Relaxed structures from a DFT study of interstitial H near the interface of amorphous Al2O3 on amorphous In3GaZn2O8

They can include metastable forms and reference structures, such as a clean host or a free molecule. Learned potentials proposed many of the starting structures, and made any amorphous part.

A periodic cell (Al52Ga10HIn30O158Zn20, charge -1), relaxed in r2SCAN:
271
Lattice="11 0 0 0 11 0 0 0 26.1985" pbc="T T T"
O 7.56 9.48 0.238
O 0.351 10.065 0.193
In 8.219 3.534 0.432
O 5.527 7.156 0.582
In 2.558 3.743 0.658
Zn 3.618 0.344 0.789
Zn 7.005 0.256 0.849
O 9.227 5.2 0.986
Ga 5.725 5.273 1.05
In 3.46 7.457 1.111
In 9.407 9.101 1.103
O 5.982 3.189 1.154
O 1.311 7.727 1.151
O 3.853 5.22 1.415
In 0.103 6.008 1.444
Zn 0.043 2.412 1.647
O 9.172 2.248 1.719
O 3.274 9.673 1.73
O 3.291 2.04 1.908
Zn 1.339 9.722 1.967
O 1.028 3.984 2.265
O 5.866 0.124 2.415
O 9.447 7.483 2.415
O 0.859 0.784 2.576
O 8.854 10.541 2.558
O 6.531 5.637 2.737
Zn 8.464 5.727 2.718
In 5.33 2.123 2.816
O 3.941 7.261 3.161
Zn 4.141 5.201 3.434
Ga 10.314 0.086 3.55
Ga 2.347 1.532 3.475
Zn 8.874 2.731 3.557
O 0.576 6.504 3.615
O 0.232 9.43 3.621
In 4.292 9.459 3.57
O 7.161 1.975 3.955
O 9.445 4.515 4.014
Ga 10.196 7.722 4.133
O 4.715 3.536 4.219
O 6.17 8.928 4.188
In 7.268 10.708 4.164
O 3.607 0.402 4.26
In 0.65 4.431 4.335
Zn 2.321 7.122 4.308
O 10.041 1.513 4.631
In 6.427 6.893 4.584
O 2.653 5.289 4.824
O 1.78 2.578 4.88
O 8.549 7.13 5.025
O 2.967 8.731 5.204
Zn 1.186 9.478 5.359
O 8.875 10.166 5.559
In 6.332 2.885 5.658
O 6.851 4.997 5.694
O 10.867 8.085 5.899
O 6.388 0.508 6.026
Zn 4.334 0.505 6.057
In 8.959 5.009 6.074
In 3.167 3.891 6.19
O 0.104 4.822 6.337
O 5.166 6.947 6.28
In 9.117 1.04 6.502
Zn 1.201 1.562 6.496
O 4.531 2.371 6.638
O 8.158 2.976 6.798
O 1.286 10.639 6.84
In 8.89 8.428 6.868
Zn 0.396 6.561 7.09
In 3.883 8.275 7.125
Zn 5.869 5.499 7.332
O 10.652 1.822 7.555
O 4.311 10.33 7.646
O 2.115 2.847 7.72
O 9.365 6.441 7.668
O 1.796 7.766 7.867
O 7.16 8.789 8.005
O 4.181 4.71 8.088
In 6.428 10.802 8.066
Ga 0.919 9.473 8.188
O 8.343 0.61 8.467
In 3.98 2.556 8.72
O 10.169 9.137 8.752
In 7.778 2.809 8.906
O 5.925 1.731 9.002
In 0.348 3.016 9.03
O 6.84 4.854 8.954
O 4.347 8.037 9.249
Zn 8.655 5.638 9.273
O 9.494 3.913 9.772
Zn 2.312 7.533 9.807
O 1.769 9.699 9.827
In 3.894 10.146 9.848
In 6.541 8.141 9.894
In 4.851 5.231 10.046
O 3.187 1.135 10.061
In 9.191 0.147 10.307
Ga 10.161 8.075 10.315
O 6.018 10.171 10.322
O 1.762 3.649 10.399
O 10.78 1.456 10.504
O 8.511 7.211 10.467
O 0.549 6.919 10.581
Zn 1.39 0.444 10.668
O 4.587 3.3 10.776
O 7.951 1.823 10.978
Zn 5.977 1.859 11.025
O 3.204 6.29 11.062
O 6.012 6.504 11.23
Ga 2.96 2.667 11.565
O 9.914 9.514 11.559
In 1.424 5.267 11.675
In 9.364 3.087 11.895
O 3.658 9.455 11.966
Zn 7.849 6.377 12.185
In 4.451 7.443 12.349
O 2.07 1.199 12.372
Zn 5.535 10.337 12.433
O 5.248 1.187 12.682
O 10.798 4.415 12.699
O 7.927 4.519 12.701
O 2.734 4.019 12.847
O 6.159 8.587 12.798
Ga 9.912 8.878 13.299
O 10.009 1.514 13.354
O 8.645 7.543 13.571
In 2.425 9.438 13.615
Ga 0.82 1.354 13.657
O 0.605 8.182 13.693
O 3.312 7.517 14.058
Ga 5.87 1.789 14.284
O 5.506 3.701 14.264
Al 7.251 4.111 14.26
Al 0.105 4.184 14.401
Zn 3.695 4.303 14.398
O 7.631 2.385 14.558
In 7.134 8.665 14.594
O 1.224 10.822 14.602
O 6.426 10.646 14.721
O 0.97 2.736 14.84
O 9.423 9.895 14.818
O 1.29 5.414 14.851
Al 0.731 7.045 15.008
In 9.123 1.085 15.249
O 9.623 4.393 15.362
O 7.232 5.532 15.41
O 3.137 9.431 15.718
Al 3.736 7.706 15.846
O 3.933 5.815 15.918
O 10.186 7.209 15.893
O 5.634 7.658 15.917
Al 8.918 5.913 16.001
O 5.229 1.531 16.063
O 2.993 3.489 16.304
Al 9.75 8.944 16.314
Al 1.833 10.483 16.274
Al 6.186 0.072 16.404
Al 5.683 5.823 16.413
O 1.84 7.181 16.416
Al 1.219 2.561 16.628
Al 2.252 5.158 16.562
O 8.068 8.447 16.631
O 10.386 1.992 16.781
O 7.889 0.345 16.871
O 2.084 1.072 16.918
Al 4.499 2.849 17.016
O 0.307 9.647 16.959
O 0.629 4.257 17.127
H 1.461 7.632 17.201
Al 9.761 3.617 17.287
O 5.657 4.186 17.275
O 5.509 9.803 17.411
Al 6.533 8.24 17.504
O 8.848 5.202 17.637
O 8.001 2.889 17.786
O 3.9 7.741 17.887
O 6.567 6.409 17.97
Al 7.223 4.447 18.12
O 2.6 10.211 18.276
Al 7.922 1.252 18.38
O 2.509 5.321 18.355
Al 4.11 9.391 18.388
O 4.164 2.031 18.526
Al 0.848 9.622 18.715
Al 2.527 1.095 18.768
O 1.426 2.557 18.787
Al 1.084 4.374 19.035
Al 2.775 6.913 18.971
O 1.331 7.935 19.017
O 6.449 0.616 19.163
O 10.16 3.487 19.152
O 6.821 8.545 19.259
O 10.181 9.099 19.32
O 9.309 0.893 19.413
O 0.02 5.753 19.428
Al 10.855 1.87 19.516
O 0.785 0.226 19.55
Al 7.186 6.807 19.702
O 7.449 4.744 19.877
Al 9.405 5.028 19.898
Al 10.634 7.42 19.895
Al 5.054 1.546 20.012
O 8.899 6.812 20.028
O 4.527 9.355 20.167
Al 6.367 9.998 20.306
Al 9.464 10.361 20.292
O 3.313 0.868 20.462
O 3.415 6.785 20.582
O 1.823 4.328 20.882
O 5.904 6.4 20.878
O 5.901 2.832 20.992
O 7.954 10.217 21.086
O 0.423 1.922 21.258
Al 6.116 4.638 21.325
Al 4.824 7.767 21.346
O 5.553 0.363 21.394
Al 0.947 0.213 21.472
O 2.029 9.8 21.508
Al 3.762 10.449 21.52
O 9.81 4.654 21.601
O 0.154 7.435 21.59
Al 2.917 5.495 21.666
O 10.398 10.434 21.755
O 6.161 8.786 21.99
Al 1.346 3.115 22.078
O 4.34 4.574 22.204
Al 6.502 1.669 22.332
Al 1.67 8.165 22.399
Al 0.078 5.766 22.505
O 3.6 8.326 22.588
O 8.159 2.301 22.694
Al 7.531 9.591 22.683
O 7.158 4.865 22.827
O 1.862 6.316 22.814
O 2.735 2.437 23.005
Al 8.802 4.12 22.963
O 0.602 4.061 23.323
O 3.952 10.923 23.31
O 1.019 0.423 23.419
Al 10.43 10.018 23.449
Al 4.125 3.405 23.52
O 8.958 8.918 23.484
O 6.986 0.092 23.562
O 5.564 2.388 23.692
O 9.776 5.909 23.737
Al 2.636 0.889 23.893
O 0.714 8.809 23.856
O 4.973 6.46 24
Al 6.51 5.772 24.229
Al 4.111 7.921 24.221
Al 8.572 1.572 24.284
Al 9.207 7.389 24.427
Al 5.386 10.81 24.37
O 9.829 0.35 24.569
O 9.323 3.378 24.595
O 7.509 7.124 24.838
O 5.352 9.104 24.826
Al 0.053 3.855 24.972
O 3.983 3.393 25.297
O 2.778 8.039 25.34
Al 0.522 0.611 25.386
O 2.336 0.642 25.567
Al 5.663 2.585 25.602
O 6.543 4.608 25.561
Al 0.984 8.402 25.629
O 7.452 1.795 25.653
O 5.168 0.775 25.835
O 10.228 7.776 25.796
Al 6.52 8.225 25.84
O 0.425 2.335 25.865
O 1.006 4.961 25.958

A periodic cell (Al52Ga10HIn30O158Zn20, charge +1), relaxed in HSE06:
271
Lattice="11 0 0 0 11 0 0 0 26.1985" pbc="T T T"
O 7.535 9.459 0.246
O 0.324 10.05 0.194
In 8.245 3.515 0.393
In 2.582 3.756 0.65
O 5.527 7.171 0.593
Zn 6.914 0.218 0.794
Zn 3.588 0.342 0.757
O 9.234 5.165 1.02
Ga 5.742 5.295 1.041
O 5.998 3.192 1.143
In 3.463 7.461 1.087
O 1.31 7.7 1.127
In 9.377 9.077 1.082
O 3.872 5.217 1.415
In 0.099 5.998 1.405
Zn 0.062 2.415 1.601
O 9.191 2.252 1.709
O 3.27 9.674 1.736
O 3.31 2.034 1.911
Zn 1.332 9.696 1.938
O 1.048 3.981 2.26
O 5.87 0.125 2.44
O 9.465 7.478 2.409
O 0.874 0.792 2.565
O 8.869 10.485 2.589
Zn 8.468 5.716 2.723
In 5.366 2.126 2.782
O 6.525 5.669 2.758
O 3.927 7.27 3.139
Zn 4.15 5.176 3.416
Ga 10.344 0.084 3.496
Ga 2.364 1.523 3.463
Zn 8.893 2.698 3.543
O 0.587 6.498 3.609
O 0.262 9.433 3.628
In 4.281 9.446 3.56
O 7.171 1.958 3.961
O 9.45 4.487 4.023
Ga 10.216 7.725 4.112
O 4.738 3.503 4.201
O 6.146 8.936 4.21
In 7.278 10.694 4.159
O 3.556 0.351 4.289
In 0.663 4.438 4.306
Zn 2.336 7.098 4.288
O 10.031 1.454 4.63
In 6.448 6.91 4.59
O 2.686 5.265 4.834
O 1.783 2.572 4.864
O 8.555 7.131 5.013
O 2.972 8.697 5.224
Zn 1.206 9.473 5.368
In 6.341 2.883 5.63
O 8.818 10.155 5.625
O 6.87 4.99 5.69
O 10.855 8.092 5.889
Zn 4.368 0.5 6.043
O 6.399 0.504 6.028
In 8.975 4.99 6.051
In 3.154 3.84 6.17
O 0.118 4.844 6.29
O 5.211 6.957 6.296
In 9.12 1.03 6.5
Zn 1.173 1.569 6.482
O 4.554 2.378 6.627
O 8.131 2.953 6.797
In 8.897 8.402 6.854
O 1.219 10.646 6.85
Zn 0.401 6.569 7.049
In 3.912 8.272 7.113
Zn 5.872 5.462 7.316
O 10.612 1.967 7.475
O 9.362 6.411 7.645
O 4.346 10.306 7.626
O 2.142 2.81 7.722
O 1.816 7.761 7.846
O 7.199 8.766 8.012
In 6.465 10.777 8.041
O 4.196 4.694 8.094
Ga 0.943 9.459 8.191
O 8.377 0.583 8.477
In 4.013 2.534 8.701
O 10.205 9.108 8.751
In 7.796 2.794 8.894
O 6.85 4.824 8.947
O 5.964 1.724 8.979
In 0.365 2.966 9.043
O 4.371 8.045 9.229
Zn 8.657 5.613 9.254
O 9.494 3.875 9.776
Zn 2.308 7.542 9.789
O 1.834 9.664 9.809
In 6.545 8.153 9.88
In 3.963 10.125 9.852
O 3.267 1.093 10.027
In 4.849 5.203 10.04
O 6.067 10.173 10.242
In 9.228 0.168 10.303
Ga 10.148 8.072 10.308
O 10.873 1.346 10.389
O 1.749 3.669 10.386
O 8.502 7.207 10.429
O 0.538 6.933 10.592
Zn 1.503 0.422 10.661
O 4.589 3.279 10.743
Zn 5.975 1.736 10.979
O 7.988 1.804 10.963
O 3.202 6.297 11.026
O 5.987 6.524 11.153
O 9.848 9.526 11.527
Ga 2.966 2.733 11.562
In 1.414 5.283 11.664
In 9.307 3.129 11.922
O 3.669 9.49 12
Zn 7.827 6.422 12.161
O 2.079 1.282 12.339
In 4.434 7.456 12.307
O 5.28 1.215 12.688
O 10.801 4.405 12.667
O 7.917 4.568 12.676
Zn 5.475 10.33 12.738
O 2.77 4.1 12.816
O 6.15 8.539 12.764
O 10.011 1.54 13.306
Ga 9.889 8.927 13.294
O 8.637 7.588 13.524
Ga 0.827 1.386 13.632
In 2.403 9.397 13.625
O 0.572 8.196 13.673
O 3.323 7.504 14.027
Ga 5.828 1.972 14.241
O 5.535 3.834 14.237
Al 7.32 4.183 14.276
Al 0.07 4.206 14.386
Zn 3.688 4.396 14.4
O 7.623 2.425 14.495
O 1.239 10.84 14.546
In 7.098 8.567 14.597
O 6.336 10.513 14.674
O 0.947 2.764 14.811
O 1.247 5.442 14.822
O 9.421 9.94 14.799
Al 0.684 7.066 15.004
In 9.103 1.122 15.21
O 9.546 4.431 15.268
O 7.228 5.609 15.399
O 3.102 9.422 15.681
Al 3.708 7.704 15.845
O 3.906 5.827 15.915
O 10.144 7.239 15.875
O 5.603 7.656 15.913
O 5.204 1.555 15.972
Al 8.908 5.928 16.013
Al 1.812 10.494 16.248
Al 6.131 0.064 16.319
O 2.972 3.509 16.274
Al 9.718 8.977 16.296
Al 5.665 5.833 16.413
O 1.808 7.189 16.395
Al 1.189 2.576 16.605
Al 2.212 5.166 16.551
O 8.037 8.477 16.607
O 10.346 2.013 16.722
O 7.822 0.389 16.786
O 2.058 1.087 16.877
O 0.283 9.667 16.922
Al 4.476 2.856 16.982
O 0.584 4.265 17.091
O 5.652 4.186 17.237
H 1.444 7.634 17.189
Al 9.732 3.601 17.318
O 5.479 9.821 17.382
Al 6.506 8.256 17.496
O 8.834 5.188 17.618
O 7.984 2.891 17.785
O 3.872 7.752 17.863
O 6.553 6.412 17.956
Al 7.203 4.449 18.115
O 2.577 10.22 18.223
Al 7.892 1.239 18.336
O 2.47 5.327 18.332
Al 4.087 9.402 18.369
O 4.158 2.021 18.477
Al 2.511 1.1 18.731
O 1.397 2.558 18.742
Al 0.825 9.625 18.68
Al 1.059 4.375 19.028
Al 2.75 6.917 18.95
O 1.308 7.939 18.976
O 6.437 0.615 19.147
O 10.148 3.483 19.151
O 6.788 8.546 19.243
O 9.3 0.877 19.349
O 10.164 9.098 19.284
O 10.997 5.751 19.418
O 0.775 0.221 19.528
Al 10.843 1.86 19.505
Al 7.166 6.809 19.692
O 7.429 4.756 19.865
Al 9.384 5.035 19.898
Al 10.617 7.423 19.875
Al 5.044 1.552 19.98
O 8.882 6.817 20.003
O 4.503 9.368 20.144
Al 6.348 10.006 20.291
Al 9.45 10.359 20.258
O 3.309 0.878 20.415
O 3.401 6.783 20.553
O 1.817 4.322 20.858
O 5.89 6.409 20.877
O 5.874 2.846 20.973
O 7.942 10.219 21.056
O 0.426 1.914 21.235
Al 6.096 4.649 21.326
Al 4.803 7.78 21.316
Al 0.933 0.203 21.448
O 5.538 0.38 21.375
O 2.032 9.81 21.504
Al 3.756 10.477 21.486
O 9.79 4.656 21.593
Al 2.901 5.498 21.647
O 0.145 7.44 21.565
O 10.385 10.428 21.722
O 6.135 8.813 21.96
Al 1.34 3.112 22.057
O 4.321 4.584 22.213
Al 6.481 1.691 22.305
Al 1.659 8.16 22.381
Al 0.062 5.767 22.483
O 3.582 8.293 22.575
O 8.138 2.309 22.683
Al 7.519 9.598 22.65
O 7.142 4.863 22.827
O 1.838 6.31 22.789
O 2.719 2.433 23.003
Al 8.79 4.122 22.958
O 0.589 4.055 23.297
O 3.94 10.925 23.283
O 0.993 0.414 23.402
Al 10.413 10.009 23.415
O 6.986 0.098 23.546
Al 4.109 3.4 23.515
O 8.94 8.916 23.456
O 5.547 2.381 23.686
O 9.767 5.91 23.721
O 0.695 8.802 23.842
Al 2.612 0.874 23.866
O 4.968 6.461 24.052
Al 6.505 5.771 24.229
Al 4.098 7.921 24.207
Al 8.535 1.54 24.252
Al 5.375 10.818 24.332
Al 9.2 7.393 24.399
O 9.807 0.332 24.544
O 9.318 3.372 24.586
O 7.507 7.126 24.825
O 5.34 9.114 24.804
Al 0.059 3.822 24.942
Al 0.5 0.586 25.35
O 3.985 3.384 25.297
O 2.771 8.048 25.338
O 2.316 0.607 25.538
O 7.44 1.795 25.637
Al 5.666 2.584 25.589
O 6.562 4.626 25.58
Al 0.969 8.398 25.609
O 5.167 0.761 25.826
O 0.417 2.304 25.837
O 10.212 7.77 25.784
Al 6.501 8.217 25.805
O 1.004 4.912 25.957

A periodic cell (Al52Ga10HIn30O158Zn20, charge +1), relaxed in HSE06:
271
Lattice="11 0 0 0 11 0 0 0 26.1985" pbc="T T T"
O 7.547 9.481 0.237
O 0.34 10.067 0.189
In 8.234 3.537 0.412
O 5.518 7.188 0.579
In 2.586 3.752 0.661
Zn 6.943 0.244 0.797
Zn 3.61 0.345 0.768
O 9.252 5.177 1.012
Ga 5.737 5.312 1.039
O 6 3.207 1.131
In 3.457 7.471 1.092
O 1.308 7.716 1.127
In 9.385 9.091 1.081
O 3.87 5.226 1.414
In 0.111 6.008 1.425
Zn 0.053 2.417 1.622
O 9.181 2.261 1.711
O 3.269 9.676 1.738
O 3.301 2.037 1.918
Zn 1.332 9.719 1.947
O 1.05 3.979 2.268
O 5.863 0.139 2.416
O 9.465 7.489 2.398
O 0.865 0.795 2.572
O 8.862 10.499 2.577
O 6.535 5.681 2.735
Zn 8.475 5.726 2.718
In 5.366 2.135 2.766
O 3.908 7.264 3.144
Zn 4.118 5.167 3.42
Ga 10.329 0.086 3.504
Ga 2.352 1.534 3.479
Zn 8.875 2.7 3.549
O 0.567 6.496 3.608
O 0.25 9.437 3.631
In 4.252 9.435 3.578
O 7.159 1.954 3.956
O 9.438 4.489 4.018
Ga 10.199 7.731 4.111
O 4.732 3.502 4.176
O 6.131 8.933 4.186
In 7.252 10.699 4.153
O 3.517 0.332 4.29
In 0.643 4.428 4.312
Zn 2.311 7.091 4.29
O 10.029 1.466 4.627
In 6.429 6.903 4.57
O 2.661 5.258 4.833
O 1.762 2.57 4.887
O 8.535 7.136 4.994
O 2.93 8.686 5.229
Zn 1.175 9.483 5.386
In 6.298 2.877 5.619
O 8.798 10.166 5.606
O 6.852 4.987 5.671
O 10.824 8.097 5.893
Zn 4.323 0.496 6.043
O 6.343 0.495 6.005
In 8.949 4.976 6.052
In 3.098 3.874 6.225
O 0.092 4.85 6.286
O 5.171 6.933 6.253
In 9.129 1.038 6.496
Zn 1.141 1.587 6.529
O 4.5 2.38 6.61
O 8.095 2.941 6.765
In 8.862 8.399 6.832
O 1.151 10.65 6.873
Zn 0.353 6.567 7.063
In 3.87 8.223 7.104
Zn 5.848 5.459 7.299
O 10.576 2.012 7.509
O 9.32 6.41 7.643
O 4.324 10.259 7.598
O 2.1 2.824 7.761
O 1.758 7.748 7.868
O 7.167 8.757 7.984
In 6.43 10.761 8.011
O 4.15 4.701 8.061
Ga 0.892 9.453 8.212
O 8.341 0.558 8.431
In 3.984 2.512 8.693
O 10.148 9.128 8.791
In 7.763 2.774 8.86
O 6.791 4.825 8.925
O 5.94 1.701 8.957
In 0.333 2.998 9.114
O 4.367 7.969 9.184
Zn 8.612 5.585 9.255
O 9.407 3.837 9.742
Zn 2.198 7.508 9.825
In 6.516 8.085 9.834
O 1.789 9.627 9.823
In 3.915 10.054 9.797
O 3.265 1.018 9.941
In 4.742 5.24 10.016
In 9.245 0.104 10.223
Ga 10.085 8.059 10.343
O 6.021 10.096 10.26
O 10.866 1.305 10.368
O 1.724 3.787 10.414
O 8.448 7.178 10.434
Zn 1.526 0.438 10.652
O 4.54 3.284 10.701
O 0.457 6.923 10.661
O 7.943 1.704 10.926
Zn 5.919 1.774 10.956
O 3.141 6.323 11.044
O 5.947 6.497 11.159
O 9.784 9.509 11.539
Ga 2.913 2.853 11.568
In 9.187 2.987 11.927
In 1.341 5.356 11.871
O 3.667 9.468 11.954
Zn 7.802 6.428 12.203
O 2.098 1.357 12.296
In 4.428 7.445 12.31
Zn 5.552 10.286 12.413
O 10.775 4.043 12.516
O 5.347 1.14 12.655
O 7.905 4.559 12.705
O 2.844 4.168 12.844
O 6.166 8.531 12.788
O 10.044 1.44 13.349
Ga 9.906 8.951 13.316
Ga 0.865 1.458 13.613
O 8.65 7.593 13.57
In 2.477 9.457 13.653
O 0.611 8.404 13.777
O 0.875 5.694 14.046
O 3.367 7.532 14.026
Al 10.995 4.217 14.236
Ga 5.937 1.756 14.26
O 5.55 3.655 14.259
Al 7.265 4.113 14.268
Zn 3.773 4.329 14.422
O 7.7 2.386 14.485
In 7.106 8.66 14.605
O 1.38 10.968 14.565
O 6.436 10.641 14.728
O 1.01 2.887 14.768
O 9.416 9.944 14.827
Al 0.756 7.109 14.984
In 9.175 1.093 15.242
O 9.63 4.417 15.348
O 7.268 5.552 15.397
O 3.077 9.383 15.738
O 4.053 5.769 15.901
O 10.204 7.252 15.908
Al 3.641 7.637 15.853
O 5.641 7.675 15.941
O 5.285 1.545 16.044
Al 8.95 5.964 15.957
O 3.044 3.529 16.318
O 1.923 6.888 16.263
Al 9.764 8.978 16.302
Al 1.84 10.532 16.261
Al 6.225 0.087 16.409
Al 5.754 5.861 16.413
Al 1.272 2.637 16.532
O 8.074 8.49 16.614
O 10.451 2.065 16.726
Al 2.434 5.212 16.723
O 7.92 0.413 16.859
O 2.099 1.136 16.896
O 0.294 9.734 16.933
Al 4.571 2.865 16.993
O 0.73 4.341 17.089
Al 9.8 3.656 17.234
O 5.724 4.203 17.266
O 5.523 9.832 17.413
Al 6.547 8.272 17.494
O 8.926 5.26 17.615
O 8.084 2.958 17.776
O 3.86 7.762 17.874
O 6.629 6.423 17.969
Al 7.274 4.504 18.098
O 2.597 10.261 18.244
H 10.801 5.982 18.268
Al 4.096 9.415 18.342
Al 7.941 1.319 18.362
O 4.199 2.065 18.497
O 2.565 5.341 18.489
Al 2.567 1.129 18.728
Al 0.833 9.666 18.668
O 1.473 2.576 18.814
Al 2.7 7.015 18.962
O 6.476 0.673 19.138
O 10.265 3.584 19.141
Al 1.161 4.329 19.057
O 0.011 5.873 19.209
O 1.283 8.03 19.161
O 6.832 8.566 19.249
O 10.124 9.179 19.281
O 9.325 0.996 19.407
O 0.771 0.247 19.549
Al 10.896 1.907 19.509
Al 7.198 6.848 19.701
O 7.485 4.769 19.865
Al 9.348 5.03 19.915
Al 5.075 1.586 19.988
O 8.931 6.828 20.02
Al 10.6 7.58 19.95
O 4.53 9.399 20.132
Al 6.372 10.036 20.278
Al 9.472 10.46 20.271
O 3.333 0.91 20.424
O 3.398 6.85 20.569
O 1.73 4.429 20.895
O 5.907 6.424 20.86
O 5.907 2.878 20.981
O 7.961 10.275 21.055
O 0.441 1.952 21.253
Al 6.101 4.673 21.334
Al 4.821 7.816 21.303
O 5.566 0.408 21.366
Al 0.956 0.235 21.457
O 2.057 9.846 21.528
Al 3.78 10.507 21.483
O 9.848 4.696 21.577
O 0.167 7.409 21.591
Al 2.915 5.559 21.653
O 10.409 10.448 21.733
O 6.169 8.83 21.942
Al 1.334 3.153 22.084
O 4.315 4.603 22.186
Al 6.509 1.715 22.317
Al 1.701 8.197 22.395
Al 0.107 5.784 22.539
O 3.617 8.334 22.583
Al 7.534 9.637 22.643
O 8.166 2.35 22.688
O 7.165 4.901 22.819
O 1.876 6.349 22.836
O 2.724 2.476 23.002
Al 8.825 4.181 22.968
O 0.593 4.091 23.333
O 3.962 10.97 23.278
O 1.011 0.45 23.413
O 8.952 8.943 23.447
Al 10.427 10.039 23.427
O 6.987 0.127 23.538
Al 4.119 3.437 23.515
O 5.564 2.43 23.679
O 9.749 5.926 23.711
O 0.709 8.827 23.838
Al 2.633 0.909 23.87
O 4.97 6.462 24.032
Al 6.515 5.794 24.23
Al 4.111 7.928 24.213
Al 8.574 1.597 24.262
Al 5.386 10.832 24.334
Al 9.197 7.42 24.395
O 9.824 0.364 24.549
O 9.335 3.401 24.596
O 7.508 7.153 24.823
O 5.349 9.128 24.801
Al 0.068 3.836 24.981
O 3.988 3.402 25.295
O 2.778 8.059 25.336
Al 0.525 0.605 25.358
O 2.34 0.632 25.542
O 7.453 1.82 25.63
Al 5.672 2.6 25.58
O 6.57 4.652 25.578
Al 0.977 8.416 25.611
O 5.178 0.782 25.819
O 10.218 7.795 25.769
Al 6.505 8.241 25.813
O 0.432 2.319 25.856
O 1.018 4.933 25.974
